Relaxed structures: Mg2InN

The outermost plane of In on both faces of a (11-20) film of Mg2InN was replaced by Al, Sc or Tl. The film has 40 atoms in its cell. They relaxed, at the in-plane lattice that an earlier step gave it.

A (11-20) film of Mg2InN, about 8 Å thick (on the ordered crystal's own axes), relaxed in PBEsol:
40
Lattice="15.114 0 0 0 5.5595 0 0 0 19.4194" pbc="T T F"
Mg 1.103 1.132 6.631
Mg 6.454 1.132 6.631
N 0 2.78 6.575
N 7.557 2.78 6.575
Mg 8.66 4.427 6.631
Mg 14.011 4.427 6.631
In 11.335 0.584 6.694
In 3.778 4.975 6.694
N 0 0 8.057
N 7.557 0 8.057
Mg 8.61 1.834 8.087
Mg 14.061 1.834 8.087
In 3.778 2.108 8.085
In 11.335 3.452 8.085
Mg 1.053 3.726 8.087
Mg 6.504 3.726 8.087
In 11.335 0.775 9.71
Mg 1.032 0.952 9.71
Mg 6.525 0.952 9.71
N 0 2.78 9.71
N 7.557 2.78 9.71
Mg 8.589 4.607 9.71
Mg 14.082 4.607 9.71
In 3.778 4.785 9.71
Mg 8.61 1.834 11.332
Mg 14.061 1.834 11.332
In 3.778 2.108 11.335
In 11.335 3.452 11.335
Mg 1.053 3.726 11.332
Mg 6.504 3.726 11.332
N 0 0 11.362
N 7.557 0 11.362
In 11.335 0.584 12.726
In 3.778 4.975 12.726
Mg 1.103 1.132 12.789
Mg 6.454 1.132 12.789
N 0 2.78 12.844
N 7.557 2.78 12.844
Mg 8.66 4.427 12.789
Mg 14.011 4.427 12.789

A (11-20) film of Mg2InN, about 8 Å thick (on the ordered crystal's own axes), relaxed in r2SCAN:
40
Lattice="15.114 0 0 0 5.5595 0 0 0 19.4194" pbc="T T F"
Mg 1.098 1.138 6.635
Mg 6.459 1.138 6.635
N 0 2.78 6.584
N 7.557 2.78 6.584
Mg 8.655 4.422 6.635
Mg 14.016 4.422 6.635
In 11.335 0.569 6.682
In 3.778 4.99 6.682
N 0 0 8.059
N 7.557 0 8.059
Mg 8.602 1.833 8.086
Mg 14.069 1.833 8.086
In 3.778 2.117 8.076
In 11.335 3.443 8.076
Mg 1.045 3.727 8.086
Mg 6.512 3.727 8.086
In 11.335 0.783 9.71
Mg 1.023 0.955 9.71
Mg 6.534 0.955 9.71
N 0 2.78 9.71
N 7.557 2.78 9.71
Mg 8.58 4.605 9.71
Mg 14.091 4.605 9.71
In 3.778 4.776 9.71
Mg 8.602 1.833 11.334
Mg 14.069 1.833 11.334
In 3.778 2.117 11.343
In 11.335 3.443 11.343
Mg 1.045 3.727 11.334
Mg 6.512 3.727 11.334
N 0 0 11.36
N 7.557 0 11.36
In 11.335 0.569 12.738
In 3.778 4.99 12.738
Mg 1.098 1.138 12.784
Mg 6.459 1.138 12.784
N 0 2.78 12.835
N 7.557 2.78 12.835
Mg 8.655 4.422 12.784
Mg 14.016 4.422 12.784

A (11-20) film of Mg2InN, about 8 Å thick (on the ordered crystal's own axes), with Al for the outermost In, relaxed in PBEsol:
40
Lattice="15.114 0 0 0 5.5595 0 0 0 19.2683" pbc="T T F"
N 0 2.78 6.499
N 7.557 2.78 6.499
Mg 1.111 1.132 6.555
Mg 6.446 1.132 6.555
Mg 8.668 4.428 6.555
Mg 14.003 4.428 6.555
Al 11.335 0.432 6.869
Al 3.778 5.128 6.869
In 3.778 2.207 7.934
In 11.335 3.352 7.934
N 0 0 7.982
N 7.557 0 7.982
Mg 8.609 1.828 8.004
Mg 14.062 1.828 8.004
Mg 1.052 3.732 8.004
Mg 6.505 3.732 8.004
In 11.335 0.71 9.634
Mg 1.026 0.955 9.634
Mg 6.531 0.955 9.634
N 0 2.78 9.634
N 7.557 2.78 9.634
Mg 8.583 4.604 9.634
Mg 14.088 4.604 9.634
In 3.778 4.85 9.634
N 0 0 11.286
N 7.557 0 11.286
Mg 8.609 1.828 11.265
Mg 14.062 1.828 11.265
In 3.778 2.207 11.334
In 11.335 3.352 11.334
Mg 1.052 3.732 11.265
Mg 6.505 3.732 11.265
Al 11.335 0.432 12.4
Al 3.778 5.128 12.4
Mg 1.111 1.132 12.713
Mg 6.446 1.132 12.713
Mg 8.668 4.428 12.713
Mg 14.003 4.428 12.713
N 0 2.78 12.769
N 7.557 2.78 12.769

A (11-20) film of Mg2InN, about 8 Å thick (on the ordered crystal's own axes), with Al for the outermost In, relaxed in r2SCAN:
40
Lattice="15.114 0 0 0 5.5595 0 0 0 19.2683" pbc="T T F"
N 0 2.78 6.507
N 7.557 2.78 6.507
Mg 1.105 1.136 6.559
Mg 6.452 1.136 6.559
Mg 8.662 4.423 6.559
Mg 14.009 4.423 6.559
Al 11.335 0.412 6.876
Al 3.778 5.148 6.876
In 3.778 2.222 7.912
In 11.335 3.338 7.912
N 0 0 7.984
N 7.557 0 7.984
Mg 8.602 1.826 8.001
Mg 14.069 1.826 8.001
Mg 1.045 3.733 8.001
Mg 6.512 3.733 8.001
In 11.335 0.714 9.634
Mg 1.015 0.957 9.634
Mg 6.542 0.957 9.634
N 0 2.78 9.634
N 7.557 2.78 9.634
Mg 8.572 4.602 9.634
Mg 14.099 4.602 9.634
In 3.778 4.846 9.634
N 0 0 11.284
N 7.557 0 11.284
Mg 8.602 1.826 11.267
Mg 14.069 1.826 11.267
Mg 1.045 3.733 11.267
Mg 6.512 3.733 11.267
In 3.778 2.222 11.356
In 11.335 3.338 11.356
Al 11.335 0.412 12.392
Al 3.778 5.148 12.392
Mg 1.105 1.136 12.71
Mg 6.452 1.136 12.71
Mg 8.662 4.423 12.71
Mg 14.009 4.423 12.71
N 0 2.78 12.761
N 7.557 2.78 12.761

A (11-20) film of Mg2InN, about 8 Å thick (on the ordered crystal's own axes), with Sc for the outermost In, relaxed in PBEsol:
40
Lattice="15.114 0 0 0 5.5595 0 0 0 19.2683" pbc="T T F"
Mg 1.088 1.125 6.525
Mg 6.469 1.125 6.525
N 0 2.78 6.497
N 7.557 2.78 6.497
Mg 8.645 4.435 6.525
Mg 14.026 4.435 6.525
Sc 11.335 0.907 6.72
Sc 3.778 4.653 6.72
In 3.778 1.843 7.738
In 11.335 3.716 7.738
N 0 0 7.98
N 7.557 0 7.98
Mg 8.599 1.85 8.052
Mg 14.072 1.85 8.052
Mg 1.042 3.709 8.052
Mg 6.515 3.709 8.052
In 11.335 0.789 9.634
Mg 1.064 0.921 9.634
Mg 6.493 0.921 9.634
N 0 2.78 9.634
N 7.557 2.78 9.634
Mg 8.621 4.638 9.634
Mg 14.05 4.638 9.634
In 3.778 4.771 9.634
Mg 8.599 1.85 11.217
Mg 14.072 1.85 11.217
Mg 1.042 3.709 11.217
Mg 6.515 3.709 11.217
N 0 0 11.289
N 7.557 0 11.289
In 3.778 1.843 11.53
In 11.335 3.716 11.53
Sc 11.335 0.907 12.548
Sc 3.778 4.653 12.548
Mg 1.088 1.125 12.743
Mg 6.469 1.125 12.743
Mg 8.645 4.435 12.743
Mg 14.026 4.435 12.743
N 0 2.78 12.771
N 7.557 2.78 12.771

A (11-20) film of Mg2InN, about 8 Å thick (on the ordered crystal's own axes), with Sc for the outermost In, relaxed in r2SCAN:
40
Lattice="15.114 0 0 0 5.5595 0 0 0 19.2683" pbc="T T F"
Mg 1.078 1.129 6.519
Mg 6.479 1.129 6.519
N 0 2.78 6.507
N 7.557 2.78 6.507
Mg 8.635 4.43 6.519
Mg 14.036 4.43 6.519
Sc 11.335 0.897 6.698
Sc 3.778 4.662 6.698
In 3.778 1.854 7.63
In 11.335 3.706 7.63
N 0 0 7.98
N 7.557 0 7.98
Mg 8.589 1.849 8.052
Mg 14.082 1.849 8.052
Mg 1.032 3.711 8.052
Mg 6.525 3.711 8.052
In 11.335 0.711 9.634
Mg 1.055 0.917 9.634
Mg 6.502 0.917 9.634
N 0 2.78 9.634
N 7.557 2.78 9.634
Mg 8.612 4.643 9.634
Mg 14.059 4.643 9.634
In 3.778 4.849 9.634
Mg 8.589 1.849 11.216
Mg 14.082 1.849 11.216
Mg 1.032 3.711 11.216
Mg 6.525 3.711 11.216
N 0 0 11.288
N 7.557 0 11.288
In 3.778 1.854 11.638
In 11.335 3.706 11.638
Sc 11.335 0.897 12.57
Sc 3.778 4.662 12.57
Mg 1.078 1.129 12.749
Mg 6.479 1.129 12.749
Mg 8.635 4.43 12.749
Mg 14.036 4.43 12.749
N 0 2.78 12.761
N 7.557 2.78 12.761

A (11-20) film of Mg2InN, about 8 Å thick (on the ordered crystal's own axes), with Tl for the outermost In, relaxed in PBEsol:
40
Lattice="15.114 0 0 0 5.5595 0 0 0 19.2683" pbc="T T F"
Tl 11.335 0.681 6.506
N 0 2.78 6.502
N 7.557 2.78 6.502
Tl 3.778 4.879 6.506
Mg 1.1 1.135 6.568
Mg 6.457 1.135 6.568
Mg 8.657 4.425 6.568
Mg 14.014 4.425 6.568
N 0 0 7.982
N 7.557 0 7.982
Mg 8.613 1.839 8.022
Mg 14.058 1.839 8.022
In 3.778 2.024 8.037
In 11.335 3.536 8.037
Mg 1.056 3.72 8.022
Mg 6.501 3.72 8.022
Mg 1.039 0.948 9.634
Mg 6.518 0.948 9.634
In 11.335 0.864 9.634
N 0 2.78 9.634
N 7.557 2.78 9.634
Mg 8.596 4.611 9.634
Mg 14.075 4.611 9.634
In 3.778 4.696 9.634
Mg 8.613 1.839 11.247
Mg 14.058 1.839 11.247
In 3.778 2.024 11.231
In 11.335 3.536 11.231
Mg 1.056 3.72 11.247
Mg 6.501 3.72 11.247
N 0 0 11.286
N 7.557 0 11.286
Mg 1.1 1.135 12.7
Mg 6.457 1.135 12.7
Mg 8.657 4.425 12.7
Mg 14.014 4.425 12.7
Tl 11.335 0.681 12.762
N 0 2.78 12.767
N 7.557 2.78 12.767
Tl 3.778 4.879 12.762

A (11-20) film of Mg2InN, about 8 Å thick (on the ordered crystal's own axes), with Tl for the outermost In, relaxed in r2SCAN:
40
Lattice="15.114 0 0 0 5.5595 0 0 0 19.2683" pbc="T T F"
Tl 11.335 0.671 6.47
N 0 2.78 6.512
N 7.557 2.78 6.512
Tl 3.778 4.888 6.47
Mg 1.094 1.141 6.577
Mg 6.463 1.141 6.577
Mg 8.651 4.419 6.577
Mg 14.02 4.419 6.577
N 0 0 7.984
N 7.557 0 7.984
Mg 8.606 1.839 8.025
Mg 14.065 1.839 8.025
In 3.778 2.023 8.028
In 11.335 3.537 8.028
Mg 1.049 3.72 8.025
Mg 6.508 3.72 8.025
Mg 1.033 0.949 9.634
Mg 6.524 0.949 9.634
In 11.335 0.889 9.634
N 0 2.78 9.634
N 7.557 2.78 9.634
Mg 8.59 4.611 9.634
Mg 14.081 4.611 9.634
In 3.778 4.671 9.634
Mg 8.606 1.839 11.243
Mg 14.065 1.839 11.243
In 3.778 2.023 11.241
In 11.335 3.537 11.241
Mg 1.049 3.72 11.243
Mg 6.508 3.72 11.243
N 0 0 11.284
N 7.557 0 11.284
Mg 1.094 1.141 12.692
Mg 6.463 1.141 12.692
Mg 8.651 4.419 12.692
Mg 14.02 4.419 12.692
Tl 11.335 0.671 12.799
N 0 2.78 12.756
N 7.557 2.78 12.756
Tl 3.778 4.888 12.799
